Relaxed surfaces of CuZn2GaTe4 (I-4)

Miller indices refer to the conventional cell with roughly a = 6.0 Å, c = 12.1 Å. A slab's termination, or an adsorbate's site, needn't be the most stable one. Unless it was free, the lattice is the bulk crystal's, which may come from another functional.

A (102) slab (5 Cu, 5 Ga, 20 Te and 10 Zn atoms), relaxed in r2SCAN+rVV10 with the first 8 atoms held:
40
Lattice="6.0355 0 0 0 17.0726 0 0 0 22.899" pbc="T T F"
Te 1.538 8.483 11.448
Te 1.48 17.069 11.398
Ga 3.018 2.135 11.452
Te 1.544 4.318 11.46
Cu 3.018 6.403 11.452
Zn 3.018 10.671 11.452
Te 1.474 12.813 11.501
Zn 3.018 14.939 11.452
Te 1.343 0.003 6.875
Te 1.397 4.27 7.045
Te 1.441 8.545 6.991
Te 1.322 12.784 7.053
Zn 2.572 2.033 7.726
Cu 2.528 10.685 7.719
Zn 2.533 14.976 7.72
Ga 2.612 6.423 7.78
Zn 0.075 8.623 9.237
Cu 0.175 17.042 9.165
Te 4.588 2.014 9.326
Zn 6.027 4.209 9.313
Te 4.484 10.667 9.271
Ga 6.02 12.809 9.274
Te 4.582 15.025 9.332
Te 4.578 6.431 9.419
Te 4.545 6.344 13.504
Zn 0.017 0.059 13.633
Te 4.479 2.162 13.64
Ga 5.994 8.522 13.584
Te 4.61 10.769 13.562
Te 4.597 14.87 13.569
Zn 0.128 4.206 13.73
Cu 0.147 12.823 13.716
Zn 2.596 10.699 15.146
Cu 2.508 2.128 15.194
Zn 2.578 6.315 15.18
Ga 2.561 14.958 15.157
Te 1.343 8.542 15.821
Te 1.363 0.009 15.901
Te 1.387 4.226 15.986
Te 1.413 12.818 15.97

A (110) slab (3 Cu, 3 Ga, 12 Te and 6 Zn atoms), relaxed in r2SCAN+rVV10 with the first 8 atoms held:
24
Lattice="7.3929 0 0 -2.4656 6.9696 0 0 0 24.9789" pbc="T T F"
Ga 3.696 0 11.443
Te 3.66 2.634 11.398
Zn -1.233 3.485 11.443
Te -1.264 6.125 11.488
Cu 0 0 13.577
Te 0.006 2.553 13.581
Zn 2.464 3.485 13.577
Te 2.522 6.112 13.573
Te 3.593 2.693 6.869
Te -1.35 6.159 6.983
Zn 3.382 0.274 7.732
Ga 5.787 3.681 7.726
Cu 2.626 3.403 9.175
Te 0.132 2.637 9.297
Te 2.497 6.004 9.307
Zn -2.444 6.965 9.302
Te -1.23 6.124 15.632
Te 3.684 2.599 15.702
Ga -1.231 3.497 15.781
Zn 1.297 6.906 15.883
Cu 2.13 3.805 17.244
Zn 6.968 0.243 17.318
Te -0.043 2.724 17.928
Te 2.348 6.138 18.096

A (111) slab (6 Cu, 6 Ga, 24 Te and 12 Zn atoms), relaxed in r2SCAN+rVV10 with the first 19 atoms held:
48
Lattice="8.5355 0 0 -4.2677 12.8055 0 0 0 25.8845" pbc="T T F"
Cu 0 7.114 10.707
Zn 4.268 7.114 10.707
Te -0.004 2.081 11.239
Te 4.272 2.111 11.154
Zn 2.134 3.557 11.713
Ga 6.402 3.557 11.713
Te -2.179 11.422 12.225
Te 2.179 11.419 12.233
Cu 0 0 12.719
Zn 4.268 0 12.719
Te 0.004 7.802 13.166
Te 4.263 7.772 13.251
Zn -2.134 9.249 13.725
Ga 2.134 9.249 13.725
Te 2.179 4.306 14.245
Te 6.356 4.308 14.237
Zn 0 5.692 14.731
Cu 4.268 5.692 14.731
Te 0.004 0.689 15.177
Te 0.017 3.353 7.031
Te 4.255 3.36 6.966
Ga 2.167 4.281 8.088
Zn 6.374 4.269 8.11
Te -2.089 12.696 8.14
Te 2.028 12.724 8.167
Zn -0.038 1.178 8.712
Cu 4.229 1.344 8.677
Te -0.018 9.107 9.094
Te 4.275 9.163 9.069
Ga -2.102 10.579 9.683
Zn 2.094 10.584 9.665
Te 2.08 5.718 10.229
Te 6.452 5.718 10.242
Te 4.318 0.734 15.237
Ga 2.142 2.134 15.792
Zn 6.455 2.206 15.897
Cu -0.051 11.238 16.136
Zn 4.4 11.159 16.177
Te -2.04 9.78 16.335
Te 2.106 9.941 16.316
Zn 2.199 7.427 17.126
Te 4.486 6.369 17.236
Te -0.083 6.338 17.291
Cu 0.014 3.965 18.06
Zn 4.318 3.952 18.084
Te 2.12 2.614 18.334
Te 6.472 2.611 18.444
Ga -2.073 7.992 18.659

A (211) slab (4 Cu, 4 Ga, 16 Te and 8 Zn atoms), relaxed in r2SCAN+rVV10 with the first 12 atoms held:
32
Lattice="7.3929 0 0 0.002 11.292 0 0 0 24.4861" pbc="T T F"
Cu 2.466 6.453 10.423
Te 0.061 7.245 10.751
Zn 1.233 2.42 11.081
Te 6.126 3.191 11.445
Zn 0.002 9.679 11.74
Te 4.938 10.543 12.088
Ga 6.162 5.646 12.398
Te 3.667 6.445 12.675
Cu 4.929 1.613 13.057
Te 2.524 2.406 13.385
Zn 3.698 8.873 13.715
Te 1.199 9.644 14.079
Te 6.025 4.813 7.305
Ga 0.577 2.964 7.731
Te 4.771 0.763 7.904
Cu 7.204 0.809 8.286
Te 3.477 8.054 8.667
Zn 5.684 6.804 8.854
Zn 4.812 3.163 8.983
Te 2.413 4.097 9.47
Ga 3.806 10.429 9.678
Te 1.275 11.248 10.107
Zn 2.452 4.806 14.395
Te 7.341 5.775 14.813
Ga 1.358 0.814 15.009
Cu 6.853 8.254 15.222
Te 6.254 1.528 15.296
Zn 5.74 3.987 15.75
Te 4.625 8.716 16.219
Zn 4.591 11.219 16.393
Te 3.434 4.215 16.867
Te 2.662 1.457 17.298

A (321) slab (14 Cu, 14 Ga, 56 Te and 28 Zn atoms), relaxed in r2SCAN+rVV10 with the first 42 atoms held:
112
Lattice="14.7858 0 0 2.4676 17.9391 0 0 0 25.8666" pbc="T T F"
Te 7.454 7.602 10.822
Te 14.847 7.602 10.822
Ga 6.164 17.431 11.029
Ga 13.557 17.431 11.029
Te 1.202 0.323 11.186
Te 8.595 0.323 11.186
Zn 7.395 10.154 11.443
Zn 14.788 10.154 11.443
Te 4.938 11.06 11.661
Te 12.331 11.06 11.661
Zn 1.233 2.877 11.858
Zn 8.626 2.877 11.858
Te 6.126 3.693 12.104
Te 13.519 3.693 12.104
Cu 4.931 13.539 12.272
Cu 12.324 13.539 12.272
Te 2.526 14.371 12.48
Te 9.919 14.371 12.48
Ga 6.162 6.262 12.687
Ga 13.555 6.262 12.687
Te 3.667 7.093 12.844
Te 11.06 7.093 12.844
Zn 2.468 16.924 13.101
Zn 9.861 16.924 13.101
Te 7.403 17.83 13.319
Te 14.796 17.83 13.319
Zn 3.698 9.647 13.516
Zn 11.091 9.647 13.516
Te 8.592 10.463 13.762
Te 15.985 10.463 13.762
Cu 4.929 2.369 13.93
Cu 12.322 2.369 13.93
Te 2.524 3.201 14.138
Te 9.917 3.201 14.138
Ga 8.628 13.031 14.345
Ga 16.021 13.031 14.345
Te 6.133 13.862 14.502
Te 13.526 13.862 14.502
Zn 2.466 5.754 14.759
Zn 9.859 5.754 14.759
Te 7.401 6.66 14.977
Te 14.794 6.66 14.977
Te 1.627 1.227 7.297
Te 12.125 11.935 7.281
Te 4.719 11.994 7.284
Ga 8.926 5.062 7.419
Te 6.089 4.713 7.739
Te 13.5 4.567 7.764
Te 9.678 15.357 8.04
Cu 6.932 11.575 8.124
Cu 14.336 11.572 8.149
Te 2.322 15.526 8.122
Ga 0.963 3.422 8.306
Te 10.932 8 8.548
Te 3.496 8.108 8.533
Zn 4.463 14.26 8.548
Zn 11.877 14.197 8.568
Cu 0.061 0.074 8.901
Zn 13.149 6.817 9.013
Zn 5.695 6.894 8.984
Te 4.857 0.783 9.071
Te 12.35 0.752 9.109
Ga 11.243 10.486 9.287
Ga 3.832 10.555 9.292
Cu 9.536 17.45 9.368
Zn 5.051 3.34 9.685
Te 8.769 11.481 9.679
Te 16.158 11.553 9.721
Zn 12.246 3.261 9.787
Te 9.824 4.209 9.98
Te 2.558 4.33 10.106
Zn 8.7 14.136 10.102
Zn 16.116 14.224 10.097
Te 6.151 14.849 10.447
Cu 9.908 6.708 10.529
Cu 2.525 6.86 10.535
Te 13.539 14.851 10.452
Zn 6.303 16.409 15.315
Zn 13.656 16.466 15.308
Te 3.737 17.282 15.388
Te 11.101 17.264 15.396
Cu 15.018 9.147 15.732
Cu 7.465 9.158 15.692
Te 12.489 9.922 15.827
Te 5.018 10.051 15.769
Zn 11.95 12.427 15.909
Ga 1.309 1.913 16.103
Ga 8.727 1.894 16.104
Te 6.156 2.563 16.191
Te 13.521 2.589 16.221
Zn 5.811 5.082 16.256
Zn 13.156 5.12 16.272
Zn 5.105 12.689 16.619
Te 2.524 13.617 16.597
Te 9.768 13.472 16.713
Cu 9.393 16.025 16.711
Cu 16.755 16.208 16.731
Ga 3.488 8.407 17.006
Ga 10.68 8.517 17.04
Te 3.546 5.857 17.242
Te 10.906 5.956 17.236
Zn 1.786 11.39 17.374
Zn 4.437 1.123 17.587
Zn 11.796 1.137 17.62
Te 7.213 16.556 17.736
Te 14.553 16.559 17.748
Zn 8.093 11.826 17.939
Te 16.031 9.114 18.134
Te 8.504 9.282 18.07
Te 2.408 2.442 18.339
Te 9.754 2.422 18.369
Te 5.994 12.689 18.977

A (321) slab (14 Cu, 14 Ga, 56 Te and 28 Zn atoms), relaxed in r2SCAN+rVV10 with the first 42 atoms held:
112
Lattice="14.7858 0 0 2.4676 17.9391 0 0 0 25.8666" pbc="T T F"
Te 7.454 7.602 10.822
Te 14.847 7.602 10.822
Ga 6.164 17.431 11.029
Ga 13.557 17.431 11.029
Te 1.202 0.323 11.186
Te 8.595 0.323 11.186
Zn 7.395 10.154 11.443
Zn 14.788 10.154 11.443
Te 4.938 11.06 11.661
Te 12.331 11.06 11.661
Zn 1.233 2.877 11.858
Zn 8.626 2.877 11.858
Te 6.126 3.693 12.104
Te 13.519 3.693 12.104
Cu 4.931 13.539 12.272
Cu 12.324 13.539 12.272
Te 2.526 14.371 12.48
Te 9.919 14.371 12.48
Ga 6.162 6.262 12.687
Ga 13.555 6.262 12.687
Te 3.667 7.093 12.844
Te 11.06 7.093 12.844
Zn 2.468 16.924 13.101
Zn 9.861 16.924 13.101
Te 7.403 17.83 13.319
Te 14.796 17.83 13.319
Zn 3.698 9.647 13.516
Zn 11.091 9.647 13.516
Te 8.592 10.463 13.762
Te 15.985 10.463 13.762
Cu 4.929 2.369 13.93
Cu 12.322 2.369 13.93
Te 2.524 3.201 14.138
Te 9.917 3.201 14.138
Ga 8.628 13.031 14.345
Ga 16.021 13.031 14.345
Te 6.133 13.862 14.502
Te 13.526 13.862 14.502
Zn 2.466 5.754 14.759
Zn 9.859 5.754 14.759
Te 7.401 6.66 14.977
Te 14.794 6.66 14.977
Te 1.547 1.245 7.244
Te 12.13 11.929 7.279
Te 4.712 12.006 7.289
Ga 8.914 5.042 7.431
Te 6.083 4.71 7.746
Te 13.475 4.586 7.768
Te 9.688 15.36 8.042
Cu 6.928 11.589 8.125
Cu 14.339 11.562 8.148
Te 2.319 15.538 8.137
Ga 0.936 3.426 8.29
Te 10.92 8.009 8.549
Te 3.496 8.109 8.535
Zn 11.881 14.194 8.563
Zn 4.461 14.273 8.558
Cu 0.032 0.097 8.903
Zn 13.137 6.83 9.019
Zn 5.693 6.893 8.989
Te 4.868 0.773 9.076
Te 12.321 0.75 9.097
Ga 11.237 10.492 9.287
Ga 3.832 10.556 9.292
Cu 9.531 17.452 9.374
Zn 5.044 3.322 9.688
Te 8.764 11.487 9.68
Te 16.158 11.553 9.722
Zn 12.244 3.26 9.784
Te 9.824 4.215 9.989
Te 2.547 4.322 10.09
Zn 8.703 14.143 10.099
Zn 16.109 14.223 10.102
Cu 9.909 6.715 10.53
Cu 2.524 6.851 10.534
Te 6.154 14.849 10.451
Te 13.538 14.849 10.452
Zn 6.309 16.412 15.313
Zn 13.66 16.466 15.308
Te 3.741 17.279 15.391
Te 11.104 17.262 15.397
Cu 15.018 9.147 15.732
Cu 7.466 9.158 15.692
Te 12.49 9.92 15.826
Te 5.019 10.05 15.772
Zn 11.955 12.425 15.91
Ga 1.311 1.91 16.102
Ga 8.73 1.891 16.105
Te 6.16 2.561 16.19
Te 13.524 2.589 16.22
Zn 5.812 5.08 16.255
Zn 13.156 5.12 16.273
Zn 5.099 12.685 16.613
Te 2.521 13.614 16.6
Te 9.774 13.47 16.712
Cu 9.4 16.021 16.715
Cu 16.759 16.21 16.736
Ga 3.486 8.404 17.007
Ga 10.682 8.517 17.042
Te 3.548 5.854 17.242
Te 10.905 5.956 17.236
Zn 1.778 11.385 17.367
Zn 4.44 1.125 17.586
Zn 11.802 1.137 17.618
Te 7.221 16.557 17.737
Te 14.556 16.559 17.749
Zn 8.101 11.824 17.935
Te 16.028 9.111 18.134
Te 8.503 9.281 18.071
Te 2.412 2.444 18.338
Te 9.762 2.425 18.368
Te 6.008 12.714 18.966

A (111) slab (6 Cu, 6 Ga, 24 Te and 12 Zn atoms), relaxed in r2SCAN+rVV10 with the first 20 atoms held:
48
Lattice="8.5355 0 0 -4.2677 12.8055 0 0 0 25.8187" pbc="T T F"
Ga 2.134 2.135 10.641
Zn 6.402 2.135 10.641
Te -2.089 9.997 11.162
Te 2.089 10 11.154
Cu 0 11.383 11.647
Zn 4.268 11.383 11.647
Te 4.272 6.38 12.094
Te -0.004 6.35 12.179
Ga -2.134 7.826 12.653
Zn 2.134 7.826 12.653
Te 2.089 2.886 13.166
Te 6.447 2.883 13.174
Cu 0 4.269 13.659
Zn 4.268 4.269 13.659
Te 0.004 12.072 14.106
Te 4.263 12.042 14.191
Zn 2.134 0.712 14.665
Ga 6.402 0.712 14.665
Te -2.179 8.578 15.177
Te 2.179 8.575 15.185
Te -2.214 11.123 6.956
Te 2.181 11.126 7.036
Te 0.01 7.658 8.021
Zn -0.064 12 8.008
Cu 4.282 12.07 8.047
Te 4.264 7.578 8.09
Ga 2.159 9.043 8.642
Zn -2.158 9.078 8.601
Te 6.353 4.171 9.038
Te 2.165 4.195 9.071
Cu 4.28 5.538 9.647
Zn -0.052 5.58 9.615
Te -0.002 0.681 10.102
Te 4.266 0.648 10.176
Zn 0.046 9.907 15.6
Cu 4.23 10.005 15.785
Zn 6.451 6.118 16.052
Te 4.158 5.031 16.227
Te 0.23 5.077 16.169
Zn -0.033 2.734 17.013
Cu 4.302 2.711 17.037
Te 6.369 1.35 17.282
Te 2.177 1.407 17.299
Ga 2.221 6.89 17.493
Zn 2.197 11.651 17.914
Ga -2.217 11.718 17.956
Te -0.039 10.38 18.284
Te 4.288 10.262 18.399

A (321) slab (7 Cu, 7 Ga, 28 Te and 14 Zn atoms), relaxed in r2SCAN+rVV10 with the first 21 atoms held:
56
Lattice="7.3929 0 0 2.4676 17.9391 0 0 0 25.6986" pbc="T T F"
Ga 6.162 6.262 10.861
Te 3.667 7.093 11.018
Zn 2.468 16.924 11.275
Te 7.403 17.83 11.493
Zn 3.698 9.647 11.69
Te 8.592 10.463 11.936
Cu 4.929 2.369 12.104
Te 2.524 3.201 12.312
Ga 8.628 13.031 12.519
Te 6.133 13.862 12.676
Zn 2.466 5.754 12.933
Te 7.401 6.66 13.151
Zn 6.164 16.416 13.348
Te 3.664 17.232 13.594
Cu 7.395 9.139 13.762
Te 4.99 9.971 13.97
Ga 1.233 1.862 14.177
Te 6.131 2.693 14.334
Zn 4.931 12.524 14.591
Te 2.474 13.43 14.809
Zn 6.162 5.247 15.006
Te 4.698 0.805 7.109
Ga 3.923 11.911 7.489
Te 8.546 11.455 7.598
Cu 6.919 0.428 7.945
Te 2.294 4.265 7.911
Zn 4.475 3.069 8.396
Te 5.923 14.85 8.392
Zn 8.12 13.637 8.844
Te 7.27 7.532 8.878
Ga 6.28 17.323 9.132
Cu 2.066 6.372 9.237
Te 1.343 0.365 9.522
Zn 7.47 10.063 9.555
Zn 1.309 3.015 9.945
Te 4.99 10.991 9.868
Te 6.143 3.682 10.286
Cu 4.994 13.498 10.372
Te 2.524 14.352 10.64
Te 3.664 6.116 15.243
Cu 2.58 15.915 15.537
Te 7.532 16.804 15.598
Ga 3.764 8.685 15.945
Te 8.584 9.387 16.042
Zn 8.207 11.933 16.118
Zn 5.061 1.43 16.403
Te 2.527 2.258 16.439
Cu 2.036 4.733 16.524
Ga 5.8 15.391 16.859
Te 5.966 12.809 17.057
Te 7.234 5.376 17.418
Zn 6.862 7.899 17.409
Zn 0.822 0.761 17.735
Te 3.607 16.138 17.904
Te 4.84 9.18 18.198
Te 6.171 1.892 18.652

A (323) slab (7 Cu, 7 Ga, 28 Te and 14 Zn atoms), relaxed in r2SCAN+rVV10 with the first 22 atoms held:
56
Lattice="11.292 0 0 -4.8415 12.5998 0 0 0 24.8746" pbc="T T F"
Cu 1.612 10.74 10.403
Te 3.191 2.004 10.623
Zn -2.421 12.083 10.79
Te -0.749 3.302 11.003
Zn 9.679 0.826 11.176
Te 6.444 4.666 11.312
Ga 5.646 2.168 11.562
Te 2.405 5.931 11.767
Cu 1.613 3.511 11.949
Te -1.65 7.374 12.168
Zn 8.872 4.853 12.335
Te 5.703 8.672 12.548
Zn 4.839 6.196 12.721
Te 1.604 10.036 12.857
Ga 0.806 7.539 13.108
Te -2.435 11.301 13.312
Cu -3.227 8.881 13.494
Te 9.644 0.145 13.714
Zn 4.032 10.224 13.881
Te 5.704 1.442 14.094
Zn -0.001 11.566 14.267
Te 1.605 2.807 14.403
Te 0.924 2.812 6.923
Te 8.333 4.297 7.144
Te 4.258 5.452 7.82
Cu 0.391 0.781 8.104
Te 0.106 6.73 8.193
Zn 2.951 3.384 8.418
Ga -0.655 4.262 8.468
Te 7.318 7.864 8.584
Cu 6.638 5.384 8.831
Zn 7.337 2.877 8.894
Te 3.207 9.399 8.919
Zn 2.534 6.884 9.222
Te -0.759 10.683 9.369
Zn -1.531 8.218 9.628
Ga 5.573 9.216 9.936
Te 6.419 11.802 9.883
Te 7.221 0.645 10.13
Ga 0.815 0.256 14.74
Zn 4.065 3.261 14.88
Te 8.707 4.065 14.863
Cu 8.075 1.553 15.202
Zn -0.142 4.509 15.199
Te 5.006 5.561 15.313
Te 0.816 6.879 15.712
Cu 3.27 7.208 15.93
Te 8.01 8.098 16
Zn -0.859 8.795 16.322
Te 4.069 9.509 16.476
Zn 6.627 10.111 16.738
Te -0.089 11.174 16.916
Ga 2.488 11.51 17.041
Ga 7.368 5.371 17.071
Te -4.008 12.467 17.273
Te 8.237 1.111 17.687

A (101) slab (3 Cu, 3 Ga, 12 Te and 6 Zn atoms), relaxed in r2SCAN+rVV10 with the first 10 atoms held:
24
Lattice="6.0355 0 0 -3.0177 6.749 0 0 0 29.7886" pbc="T T F"
Cu 3.018 4.05 11.862
Te 1.544 2.075 12.529
Ga 3.018 0.001 13.211
Te -1.538 4.705 13.836
Zn 0 2.701 14.561
Te 4.492 0.7 15.28
Zn 3.018 5.401 15.91
Te 1.538 3.324 16.598
Cu 3.018 1.352 17.26
Te -1.474 6.125 17.927
Te 1.642 4.867 7.124
Te 1.36 0.668 8.304
Ga 2.564 2.941 8.415
Zn 0.006 5.503 9.018
Te -1.439 3.428 9.947
Zn 0.008 1.273 10.475
Te 1.496 6.01 11.206
Ga -0.007 4.064 18.562
Te 4.559 1.943 19.244
Zn 0.178 0 20.078
Te 1.58 4.681 20.609
Zn 2.657 2.29 20.945
Cu -0.177 5.87 21.765
Te 1.211 0.774 22.379

A (323) slab (7 Cu, 7 Ga, 28 Te and 14 Zn atoms), relaxed in r2SCAN+rVV10 with the first 20 atoms held:
56
Lattice="11.292 0 0 -4.8415 12.5998 0 0 0 24.8596" pbc="T T F"
Te -0.751 10.531 10.601
Zn -1.614 8.055 10.775
Te 6.443 11.896 10.91
Ga 5.645 9.398 11.161
Te 7.245 0.561 11.365
Cu 1.612 10.74 11.547
Te 3.191 2.004 11.767
Zn -2.421 12.083 11.934
Te -0.749 3.302 12.147
Zn 9.679 0.826 12.32
Te 6.444 4.666 12.456
Ga 5.646 2.168 12.707
Te 2.405 5.931 12.911
Cu 1.613 3.511 13.093
Te -1.65 7.374 13.312
Zn 8.872 4.853 13.479
Te 5.703 8.672 13.692
Zn 4.839 6.196 13.866
Te 1.604 10.036 14.001
Ga 0.806 7.539 14.252
Te -3.021 11.399 6.717
Te 8.976 0.013 7.199
Te 4.968 1.326 7.747
Te 0.771 2.412 8.252
Ga -1.124 11.846 8.359
Cu 6.466 12.519 8.413
Te 8.077 3.971 8.492
Zn 7.204 10.042 8.511
Zn 3.519 10.69 8.51
Zn 7.414 1.487 8.83
Te 4.071 5.224 8.817
Zn 3.187 2.829 9.155
Te -0.091 6.544 9.269
Ga -0.846 4.001 9.543
Te 7.178 7.815 9.746
Cu 6.33 5.099 9.927
Zn 2.305 6.349 10.249
Te 3.148 9.072 10.34
Te -2.621 11.324 14.483
Cu -3.248 8.8 14.74
Zn -0.168 11.668 14.819
Te 9.724 0.119 14.872
Zn 4.076 10.228 15.077
Te 5.712 1.414 15.306
Cu 8.159 1.912 15.573
Te 1.382 2.668 15.597
Zn 3.845 3.087 15.798
Te 8.944 4.232 16.142
Zn 0.283 4.809 16.38
Te 4.691 5.438 16.473
Ga 7.192 6.078 16.585
Ga -4.152 12.539 16.668
Te 0.809 7.232 16.879
Cu 3.308 7.471 16.976
Te 7.467 8.526 17.248
Te 4.738 9.389 17.555
